Relaxed surfaces of EuPd2Al3 (P6/mmm)

Miller indices refer to the conventional cell with roughly a = 9.5 Å, c = 4.3 Å. A slab's termination, or an adsorbate's site, needn't be the most stable one. Unless it was free, the lattice is the bulk crystal's, which may come from another functional.

A (11-20) slab (27 Al, 9 Eu and 18 Pd atoms, net moment 64.6 μB), relaxed in r2SCAN with the first 18 atoms held:
54
Lattice="4.2624 0 0 0 16.355 0 0 0 28.1936" pbc="T T F"
Al 0 0 12.451
Eu 2.131 2.726 12.451
Pd 0 5.162 12.451
Eu 0 8.178 12.451
Pd 0 11.193 12.451
Eu 2.131 13.629 12.451
Al 2.131 5.7 13.882
Al 2.131 10.655 13.882
Al 2.131 0 14.312
Pd 0 1.508 14.561
Pd 0 14.847 14.561
Al 0 4.089 14.812
Al 0 12.266 14.812
Pd 0 6.67 15.062
Pd 0 9.685 15.062
Al 2.131 8.178 15.312
Al 2.131 2.477 15.742
Al 2.131 13.878 15.742
Eu 2.131 5.471 7.624
Eu 2.131 10.884 7.624
Eu 0 0 7.702
Al 0 8.178 7.816
Pd 0 3.066 7.896
Pd 0 13.289 7.896
Al 2.131 2.459 9.087
Al 2.131 13.896 9.087
Al 2.131 8.178 9.642
Pd 0 6.613 9.826
Pd 0 9.742 9.826
Al 0 4.085 10.142
Al 0 12.27 10.142
Pd 0 1.479 10.352
Pd 0 14.876 10.352
Al 2.131 0 10.554
Al 2.131 5.717 11.025
Al 2.131 10.638 11.025
Pd 0 3.001 17.146
Eu 2.131 5.484 17.098
Eu 2.131 10.871 17.098
Pd 0 13.354 17.146
Eu 0 0 17.194
Al 0 8.178 17.238
Al 2.131 2.547 18.723
Al 2.131 13.808 18.723
Al 2.131 8.178 19.165
Al 0 4.115 19.409
Pd 0 6.68 19.428
Pd 0 9.675 19.428
Al 0 12.24 19.409
Pd 0 1.474 19.722
Pd 0 14.881 19.722
Al 2.131 0 19.955
Al 2.131 5.587 20.179
Al 2.131 10.768 20.179

A (11-20) slab (27 Al, 9 Eu and 18 Pd atoms, net moment 63.8 μB), relaxed in r2SCAN with the first 21 atoms held:
54
Lattice="4.2624 0 0 0 16.355 0 0 0 29.6238" pbc="T T F"
Al 2.131 5.7 12.451
Al 2.131 10.655 12.451
Al 2.131 0 12.882
Pd 0 1.508 13.131
Pd 0 14.847 13.131
Al 0 4.089 13.382
Al 0 12.266 13.382
Pd 0 6.67 13.632
Pd 0 9.685 13.632
Al 2.131 8.178 13.882
Al 2.131 2.477 14.312
Al 2.131 13.878 14.312
Eu 0 0 15.742
Pd 0 3.015 15.742
Eu 2.131 5.452 15.742
Al 0 8.178 15.742
Eu 2.131 10.903 15.742
Pd 0 13.34 15.742
Al 2.131 2.477 17.173
Al 2.131 13.878 17.173
Al 2.131 8.178 17.603
Al 2.131 13.751 8.029
Al 2.131 8.175 8.268
Pd 0 6.706 8.487
Pd 0 9.656 8.47
Al 0 12.288 8.775
Pd 0 14.851 8.787
Pd 0 1.427 8.93
Al 0 4.017 8.855
Al 2.131 0.018 8.978
Al 2.131 5.677 9.547
Al 2.131 10.729 9.468
Eu 2.131 2.663 10.933
Eu 0 8.189 11.002
Pd 0 11.185 11.049
Al 0 16.328 10.995
Pd 0 5.188 11.094
Eu 2.131 13.658 11.102
Pd 0 6.711 17.863
Pd 0 9.644 17.907
Al 0 4.103 18.038
Al 0 12.252 18.105
Pd 0 1.575 18.354
Pd 0 14.788 18.354
Al 2.131 0.007 18.541
Al 2.131 10.69 18.93
Al 2.131 5.699 19.094
Pd 0 5.073 20.29
Al 0 0.013 20.354
Pd 0 11.173 20.466
Eu 2.131 2.703 20.574
Eu 2.131 13.694 20.58
Eu 0 8.1 20.671
Al 2.131 10.538 21.618

A (10-10) slab (18 Al, 6 Eu and 12 Pd atoms, net moment 42.3 μB), relaxed in r2SCAN:
36
Lattice="4.2624 0 0 0 9.4426 0 0 0 31.815" pbc="T T F"
Al 0 2.365 7.916
Pd 0 4.745 8.925
Eu 2.131 9.394 8.91
Al 2.131 3.306 9.311
Al 2.131 6.062 9.473
Pd 0 7.318 10.237
Pd 0 2.06 10.391
Al 2.131 1.841 11.794
Eu 0 4.732 11.835
Al 2.131 7.622 11.797
Al 0 9.41 11.769
Pd 0 2.101 13.331
Pd 0 7.355 13.326
Al 2.131 3.312 14.298
Al 2.131 6.181 14.288
Eu 2.131 0.032 14.533
Pd 0 4.753 14.848
Al 0 2.396 15.915
Al 0 7.117 15.9
Pd 0 0.032 16.967
Eu 2.131 4.754 17.282
Al 2.131 1.459 17.527
Al 2.131 8.033 17.517
Pd 0 2.634 18.489
Pd 0 6.822 18.484
Eu 0 0.01 19.98
Al 2.131 2.901 20.018
Al 0 4.689 20.046
Al 2.131 6.562 20.021
Pd 0 6.781 21.424
Pd 0 2.596 21.578
Al 2.131 1.34 22.342
Al 2.131 8.027 22.504
Pd 0 0.023 22.89
Eu 2.131 4.673 22.905
Al 0 7.086 23.899

A (30-31) slab (45 Al, 15 Eu and 30 Pd atoms, net moment 106.5 μB), relaxed in r2SCAN with the first 26 atoms held:
90
Lattice="9.4426 0 0 4.7213 15.1784 0 0 0 26.6983" pbc="T T F"
Pd 2.611 2.779 11.296
Pd 6.831 2.779 11.296
Al 8.012 10.312 11.384
Al 10.873 10.312 11.384
Pd 9.443 12.397 12.079
Al 4.721 7.182 12.323
Eu 9.443 7.182 12.323
Pd 9.443 1.966 12.567
Al 1.43 4.052 13.262
Al 8.012 4.052 13.262
Pd 6.831 11.585 13.349
Pd 12.054 11.585 13.349
Al 2.361 1.388 13.471
Al 7.082 1.388 13.471
Eu 4.721 3.918 13.471
Al 2.861 8.977 13.471
Al 6.582 8.977 13.471
Eu 4.721 14.037 13.471
Pd 2.611 6.37 13.593
Pd 6.831 6.37 13.593
Al 8.012 13.903 13.68
Al 10.873 13.903 13.68
Pd 4.721 0.81 14.376
Al 4.721 10.773 14.619
Eu 9.443 10.773 14.619
Pd 9.443 5.557 14.863
Eu 9.443 0.078 7.65
Al 9.443 15.133 8.123
Pd 4.721 10.067 8.215
Eu 4.721 6.822 8.693
Al 6.162 12.07 8.711
Al 12.723 12.07 8.711
Eu 9.443 11.896 8.762
Al 2.854 1.823 8.868
Al 6.589 1.823 8.868
Pd 2.656 4.454 8.878
Pd 6.786 4.454 8.878
Al 7.065 9.38 8.936
Al 11.82 9.38 8.936
Pd 7.277 14.362 8.975
Pd 11.608 14.362 8.975
Al 8.037 6.689 9.114
Al 10.848 6.689 9.114
Pd 9.443 8.799 9.672
Eu 9.443 3.636 9.839
Al 4.721 3.525 10.046
Pd 4.721 13.609 10.238
Al 1.418 0.496 10.916
Al 8.025 0.496 10.916
Pd 2.619 7.989 11.083
Pd 6.824 7.989 11.083
Al 2.892 5.387 11.173
Al 6.55 5.387 11.173
Eu 4.721 10.433 11.174
Al 7.092 12.991 11.18
Al 11.793 12.991 11.18
Eu 4.721 0.345 11.262
Al 8.038 7.624 15.618
Al 10.847 7.624 15.618
Pd 6.888 15.167 15.615
Pd 11.997 15.167 15.615
Al 2.363 4.968 15.739
Al 7.08 4.968 15.739
Eu 9.443 2.55 15.79
Eu 4.721 7.529 15.761
Al 6.593 12.559 15.755
Al 12.293 12.559 15.755
Pd 6.832 9.959 15.871
Pd 12.053 9.959 15.871
Al 3.304 2.283 15.984
Al 6.138 2.283 15.984
Pd 4.721 4.352 16.674
Al 4.721 14.385 16.774
Pd 9.443 9.121 17.309
Eu 9.443 14.412 17.277
Al 8.049 11.275 17.824
Al 10.836 11.275 17.824
Pd 2.217 3.498 17.85
Pd 7.226 3.498 17.85
Al 1.603 0.985 18.001
Al 7.84 0.985 18.001
Al 7.078 8.548 18.026
Al 11.807 8.548 18.026
Pd 6.74 13.501 18.045
Pd 12.145 13.501 18.045
Eu 9.443 5.806 18.192
Al 3.281 5.855 18.185
Al 6.162 5.855 18.185
Eu 4.721 11.097 18.242
Pd 4.721 7.84 18.735

A (20-21) slab (36 Al, 12 Eu and 24 Pd atoms, net moment 84.8 μB), relaxed in r2SCAN with the first 29 atoms held:
72
Lattice="9.4426 0 0 4.7213 11.8128 0 0 0 26.8752" pbc="T T F"
Pd 9.443 0.989 11.381
Eu 4.721 9.577 11.664
Al 8.012 9.405 11.844
Al 10.873 9.405 11.844
Al 2.361 0.246 12.156
Al 7.082 0.246 12.156
Al 4.721 6.152 12.156
Eu 9.443 6.152 12.156
Al 1.43 2.899 12.468
Al 8.012 2.899 12.468
Eu 4.721 2.727 12.648
Pd 9.443 11.315 12.931
Pd 2.611 5.108 13.244
Pd 6.831 5.108 13.244
Al 6.582 7.69 13.631
Al 12.303 7.69 13.631
Pd 6.831 10.272 14.019
Pd 12.054 10.272 14.019
Pd 9.443 4.065 14.332
Eu 9.443 0.84 14.615
Al 3.291 0.668 14.794
Al 6.152 0.668 14.794
Al 2.361 3.321 15.107
Al 7.082 3.321 15.107
Al 4.721 9.228 15.107
Eu 9.443 9.228 15.107
Al 8.012 5.975 15.419
Al 10.873 5.975 15.419
Eu 4.721 5.803 15.598
Al 3.311 1.791 7.813
Al 6.132 1.791 7.813
Pd 2.708 4.251 8.288
Pd 6.735 4.251 8.288
Eu 4.721 6.556 8.527
Pd 4.721 9.802 8.673
Eu 9.443 3.085 8.812
Al 8.057 6.323 8.914
Al 10.829 6.323 8.914
Al 7.057 8.98 9.27
Al 11.828 8.98 9.27
Al 4.721 3.22 9.51
Al 6.181 11.67 9.481
Al 12.705 11.67 9.481
Eu 9.443 11.398 9.618
Pd 9.443 8.258 9.894
Pd 2.553 2.021 10.305
Pd 6.889 2.021 10.305
Al 2.781 4.626 10.73
Al 6.662 4.626 10.73
Pd 6.821 7.191 11.101
Pd 12.064 7.191 11.101
Pd 4.721 2.519 15.895
Pd 6.828 8.193 16.161
Pd 12.058 8.193 16.161
Al 6.58 10.772 16.521
Al 12.305 10.772 16.521
Pd 2.123 1.557 17.006
Pd 7.319 1.557 17.006
Pd 9.443 7.103 17.38
Al 3.288 3.722 17.696
Al 6.155 3.722 17.696
Eu 9.443 3.875 17.686
Al 9.443 0.512 17.952
Al 7.058 6.402 17.988
Al 11.827 6.402 17.988
Eu 4.721 0.451 18.273
Al 8.053 9.055 18.334
Al 10.832 9.055 18.334
Pd 4.721 5.583 18.595
Eu 4.721 8.835 18.696
Pd 6.749 11.098 18.914
Pd 12.136 11.098 18.914

A (0001) slab (27 Al, 9 Eu and 18 Pd atoms, net moment 64 μB), relaxed in r2SCAN with the first 18 atoms held:
54
Lattice="9.4426 0 0 -4.7213 8.1775 0 0 0 26.116" pbc="T T F"
Al 2.861 0 11.992
Al 6.582 0 11.992
Al -1.43 2.477 11.992
Al 1.43 2.477 11.992
Eu 4.721 2.726 11.992
Eu 0 5.452 11.992
Al -3.291 5.7 11.992
Al 3.291 5.7 11.992
Eu 0 0 14.124
Al 4.721 0 14.124
Pd 2.611 1.508 14.124
Pd 6.831 1.508 14.124
Pd 0 3.015 14.124
Al -2.361 4.089 14.124
Al 2.361 4.089 14.124
Pd 4.721 5.162 14.124
Pd -2.11 6.67 14.124
Pd 2.11 6.67 14.124
Eu 4.721 2.726 7.568
Eu 0 5.452 7.568
Al 2.905 0 7.752
Al 6.537 0 7.752
Al -1.453 2.516 7.752
Al 1.453 2.516 7.752
Al -3.269 5.661 7.752
Al 3.269 5.661 7.752
Eu 0 0 9.819
Al 4.721 0 9.864
Pd 2.619 1.512 9.876
Pd 6.824 1.512 9.876
Pd 0 3.024 9.876
Al -2.361 4.089 9.864
Al 2.361 4.089 9.864
Pd 4.721 5.153 9.876
Pd -2.102 6.665 9.876
Pd 2.102 6.665 9.876
Al 2.839 0 16.231
Al 6.603 0 16.231
Al -1.42 2.459 16.231
Al 1.42 2.459 16.231
Al -3.302 5.719 16.231
Al 3.302 5.719 16.231
Eu 4.721 2.726 16.288
Eu 0 5.452 16.288
Al 4.721 0 18.342
Pd 2.637 1.522 18.254
Pd 6.806 1.522 18.254
Pd 0 3.044 18.254
Al -2.361 4.089 18.342
Al 2.361 4.089 18.342
Pd 4.721 5.133 18.254
Pd -2.085 6.655 18.254
Pd 2.085 6.655 18.254
Eu 0 0 18.707

A (21-31) slab (45 Al, 15 Eu and 30 Pd atoms, net moment 106.7 μB), relaxed in r2SCAN with the first 32 atoms held:
90
Lattice="10.36 0 0 -0.7959 12.6965 0 0 0 27.9709" pbc="T T F"
Al 5.688 5.384 11.748
Eu 2.63 0.946 11.9
Pd 7.641 7.123 11.945
Al 8.745 9.501 11.976
Pd 9.395 12.036 12.14
Al 3.081 6.284 12.506
Al 1.356 4.053 12.734
Al 0.958 10.401 12.734
Al 9.991 1.822 12.962
Pd 2.881 8.766 13.328
Pd 5.431 0.984 13.524
Al 3.531 11.302 13.492
Eu 0.081 7.16 13.568
Al 7.384 2.722 13.721
Pd 5.261 6.973 13.79
Al 7.413 5.539 13.985
Eu 7.015 11.887 13.985
Pd 9.564 4.105 14.181
Al 7.441 8.356 14.25
Eu 4.384 3.918 14.403
Pd 9.395 10.094 14.447
Al 0.139 12.473 14.479
Pd 1.584 2.312 14.642
Al 4.834 9.256 15.008
Al 3.507 0.677 15.237
Al 3.109 7.025 15.237
Al 1.385 4.794 15.465
Pd 4.635 11.738 15.831
Al 6.08 1.577 15.995
Pd 7.184 3.955 16.026
Eu 1.835 10.132 16.071
Al 9.137 5.694 16.223
Al 7.282 10.795 7.883
Al 5.622 8.569 8.335
Eu 7.095 1.388 8.468
Pd 10.008 2.952 8.476
Al -0.085 5.442 8.565
Eu 3.577 5.957 8.721
Pd 1.144 7.756 8.676
Al 3.108 9.396 8.736
Pd 1.857 1.158 8.914
Al 3.064 12.334 9.042
Pd 5.154 10.974 9.126
Eu 0.077 10.718 9.171
Al 4.023 2.41 9.273
Al 7.036 6.468 9.403
Pd 5.873 4.175 9.52
Pd 7.725 9.032 9.639
Al 1.413 3.377 10.046
Al 9.981 1.06 10.227
Al 9.555 7.404 10.286
Al 7.41 11.544 10.497
Pd 1.178 5.804 10.839
Eu 8.667 4.138 10.987
Al 1.805 8.33 10.998
Pd 2.867 10.7 11.044
Al 4.832 12.484 11.189
Pd 3.517 4.046 11.268
Al 5.659 2.566 11.519
Eu 5.308 9.003 11.563
Pd 7.812 1.156 11.651
Pd 7.023 9.942 16.314
Eu 9.523 2.104 16.428
Al 9.156 8.5 16.465
Pd 0.944 7.022 16.725
Al 9.213 11.293 16.779
Pd 1.598 0.381 16.898
Eu 6.119 6.902 16.868
Al 2.668 2.735 16.982
Pd 3.292 5.263 17.151
Al 6.627 12.257 17.49
Al 5.284 3.627 17.703
Al 4.869 10.003 17.756
Al 3.071 7.703 17.955
Pd 7.169 1.972 18.307
Al 7.803 4.563 18.518
Pd 8.973 6.953 18.527
Al 0.47 8.699 18.679
Pd 9.563 0.168 18.787
Eu 4.418 0.387 18.763
Al 0.596 11.5 18.923
Pd 2.634 9.933 19.044
Al 1.372 1.622 19.265
Pd 3.313 3.305 19.302
Eu 0.911 5.109 19.28
Al 4.486 5.619 19.434
Pd 4.946 8.142 19.533
Eu 7.831 9.922 19.528
Al 9.2 2.48 19.632
Al 6.962 6.772 19.898

A (21-30) slab (36 Al, 12 Eu and 24 Pd atoms, net moment 85.7 μB), relaxed in r2SCAN with the first 26 atoms held:
72
Lattice="4.2624 0 0 0 24.9827 0 0 0 27.8232" pbc="T T F"
Al 2.131 11.625 11.757
Eu 2.131 3.569 11.851
Al 2.131 20.007 12.039
Al 0 0.892 12.366
Al 0 13.384 12.366
Al 2.131 6.76 12.693
Eu 2.131 23.198 12.881
Al 2.131 15.142 12.975
Pd 0 10.896 13.1
Pd 0 20.806 13.342
Al 2.131 9.463 13.63
Pd 0 7.935 13.67
Al 0 5.353 13.912
Eu 0 17.845 13.912
Al 2.131 1.244 14.193
Pd 0 2.771 14.153
Pd 0 14.884 14.481
Pd 0 24.793 14.723
Al 2.131 20.548 14.848
Eu 2.131 12.491 14.942
Al 2.131 3.947 15.13
Al 0 9.815 15.457
Al 0 22.306 15.457
Al 2.131 15.682 15.784
Eu 2.131 7.138 15.972
Al 2.131 24.064 16.066
Eu 0 0.059 7.72
Al 2.131 8.336 8.113
Pd 0 9.813 8.157
Pd 0 22.045 8.461
Pd 0 6.955 8.581
Eu 2.131 19.621 8.647
Al 2.131 2.754 8.768
Al 2.131 10.964 9.045
Al 0 4.451 9.348
Al 0 17.011 9.356
Al 2.131 22.851 9.512
Eu 2.131 14.319 9.67
Al 2.131 6.101 9.767
Pd 0 1.983 9.95
Pd 0 11.902 10.186
Al 2.131 0.548 10.539
Pd 0 24.05 10.576
Eu 0 8.916 10.825
Al 0 21.441 10.859
Pd 0 18.905 11.043
Al 2.131 17.327 11.149
Pd 0 5.968 11.407
Pd 0 15.827 11.621
Pd 0 19.857 16.169
Pd 0 4.752 16.414
Al 2.131 18.373 16.679
Pd 0 16.777 16.756
Eu 0 1.818 17.007
Al 0 14.23 16.957
Al 2.131 10.165 17.346
Pd 0 11.616 17.302
Pd 0 23.811 17.48
Al 2.131 4.6 18.044
Pd 0 8.759 17.959
Al 2.131 12.842 18.255
Eu 2.131 21.32 18.295
Al 0 18.666 18.429
Al 0 6.268 18.459
Al 2.131 7.872 18.946
Al 2.131 24.679 18.909
Pd 0 3.786 19.229
Eu 2.131 16.041 19.153
Pd 0 13.671 19.319
Al 2.131 2.396 19.735
Pd 0 0.957 19.767
Al 0 23.375 19.932

A (11-21) slab (36 Al, 12 Eu and 24 Pd atoms, net moment 85.4 μB), relaxed in r2SCAN with the first 27 atoms held:
72
Lattice="10.36 0 0 -2.5495 10.0414 0 0 0 27.3246" pbc="T T F"
Pd 4.134 0.403 11.517
Eu 1.754 2.255 11.517
Pd -0.626 4.106 11.517
Al 5.659 7.275 11.517
Al 7.384 9.493 11.852
Al 5.238 2.699 12.141
Al 1.327 5.741 12.141
Pd 5.887 5.113 12.931
Pd 3.507 6.965 12.931
Eu 6.934 0.035 13.099
Al 7.811 3.382 13.099
Eu -1.673 6.729 13.099
Al 1.356 8.403 13.099
Pd 9.734 1.65 13.267
Pd -0.796 9.841 13.267
Al 3.934 1.023 14.058
Al 0.023 4.065 14.058
Al 5.688 7.312 14.346
Pd 5.887 2.658 14.681
Eu 3.507 4.509 14.681
Pd 1.127 6.36 14.681
Al 7.413 9.53 14.681
Al 1.327 1.706 15.016
Al 6.991 4.953 15.304
Al 3.081 7.995 15.304
Pd 7.641 7.368 16.095
Pd 5.261 9.219 16.095
Al 8.387 6.587 7.87
Al 4.321 9.75 7.87
Eu 0.107 0.137 8.091
Al 2.193 2.82 8.263
Pd 8.066 1.871 8.512
Al 3.928 5.05 8.534
Pd -0.171 8.278 8.512
Al 5.606 7.208 8.641
Al 3.596 0.466 8.83
Al -0.433 3.601 8.83
Pd 4.234 2.844 9.756
Eu 6.953 4.451 9.845
Pd 1.714 4.804 9.756
Eu 2.603 7.834 9.845
Al 6.075 1.111 10.012
Al -0.418 6.162 10.012
Pd 7.766 7.638 10.101
Pd 5.492 9.407 10.101
Al 8.689 1.796 10.889
Al -0.398 8.864 10.889
Al 3.908 5.024 11.242
Al 5.648 0.608 16.242
Al -0.801 5.624 16.242
Eu 8.716 2.298 16.263
Eu 0.083 9.014 16.263
Pd 3.521 2.057 16.442
Pd 1.127 3.919 16.442
Al 5.7 3.278 17.175
Al 1.774 6.331 17.175
Al 7.417 9.536 17.483
Al 1.361 1.749 17.847
Pd 7.659 4.95 17.861
Pd 2.913 8.642 17.861
Al 3.083 3.963 18.164
Eu 5.316 6.835 18.159
Al 7.359 0.237 18.417
Al -1.582 7.191 18.417
Pd 9.516 1.367 19.112
Pd -1.017 9.559 19.112
Al 7.436 2.854 19.254
Al 0.936 7.909 19.254
Pd 5.205 4.136 19.43
Pd 2.728 6.063 19.43
Eu 4.337 1.156 19.485
Eu 0.054 4.489 19.485
